Relaxed structures: In0.4375Al0.5625As/GaAs0.25Sb0.75 on InP(001)

Each layer is strained to the substrate's lattice, and an alloy is one quasirandom cell.

A superlattice of the two layers (Al14As30Ga24In10Sb18), relaxed in r2SCAN:
96
Lattice="8.3226 0 0 0 8.3226 0 0 0 35.684" pbc="T T T"
In 8.297 0.038 0.722
In 0.005 4.114 0.669
Al 4.152 4.188 0.751
Al 4.177 8.295 0.838
As 2.165 4.247 2.168
As 6.154 4.154 2.198
As 2.145 8.234 2.215
As 6.171 0.008 2.291
Al 6.198 2.109 3.622
Al 2.105 6.221 3.617
Al 6.218 6.213 3.599
In 2.128 2.097 3.673
As 8.316 6.137 4.924
As 8.203 2.181 5.04
As 4.169 6.235 5.017
As 4.291 2.082 5.166
Al 4.192 4.197 6.445
Al 8.285 4.194 6.449
Al 4.197 8.282 6.443
In 8.28 8.286 6.455
As 2.09 4.163 7.742
As 2.193 0 7.836
As 6.224 4.274 7.857
As 6.12 8.213 7.954
In 2.149 2.109 9.38
In 6.186 2.106 9.374
In 2.146 6.215 9.38
Al 6.192 6.218 9.372
As 8.217 6.231 10.726
As 0.002 2.087 10.854
As 4.288 6.214 10.944
As 4.172 2.099 11.067
Al 4.2 8.283 12.342
In 8.28 8.277 12.342
Al 4.206 4.193 12.393
In 8.268 4.204 12.37
As 2.182 8.193 13.735
As 2.173 4.288 13.761
As 6.139 4.166 13.938
As 6.135 8.315 13.875
In 2.114 2.074 15.162
Al 2.125 6.248 15.227
Al 6.204 2.052 15.257
Al 6.198 6.269 15.274
As 8.255 2.055 16.627
As 0.019 6.274 16.553
As 4.225 2.057 16.712
As 4.141 6.263 16.68
Ga 8.312 4.186 17.916
Ga 4.169 4.155 18.021
Ga 0.063 8.306 18.017
Ga 4.086 0.005 18.106
As 2.043 0.021 19.516
Sb 2.043 4.156 19.519
Sb 6.278 4.165 19.551
Sb 6.269 8.314 19.569
Ga 1.985 1.998 21.031
Ga 2.067 6.346 20.973
Ga 6.354 2.08 21.126
Ga 6.25 6.237 21.114
Sb 4.148 2.068 22.547
As 0.028 2.061 22.562
Sb 0.033 6.255 22.621
Sb 4.126 6.26 22.611
Ga 0.004 0.12 24.077
Ga 0.023 4.037 24.055
Ga 4.143 4.131 24.138
Ga 4.159 0.035 24.161
Sb 2.059 0.06 25.69
Sb 6.265 0.059 25.685
Sb 2.06 4.097 25.691
Sb 6.264 4.106 25.68
Ga 2.06 6.24 27.156
Ga 6.266 6.255 27.177
Ga 2.075 2.079 27.354
Ga 6.248 2.068 27.366
As 4.144 2.062 28.722
Sb 4.148 6.257 28.722
As 0.017 2.064 28.755
Sb 0.017 6.256 28.755
Ga 4.071 0.119 30.236
Ga 4.157 4.041 30.157
Ga 0.005 4.058 30.187
Ga 0.086 0.101 30.262
As 2.088 0.08 31.727
Sb 6.23 0.075 31.733
Sb 2.093 4.118 31.743
Sb 6.23 4.085 31.738
Ga 2.13 6.361 33.127
Ga 6.186 6.247 33.183
Ga 2.035 1.999 33.309
Ga 6.301 2.073 33.411
Sb 0.004 6.264 34.627
As 0.03 2.052 34.745
Sb 4.154 6.275 34.818
Sb 4.141 2.049 34.914
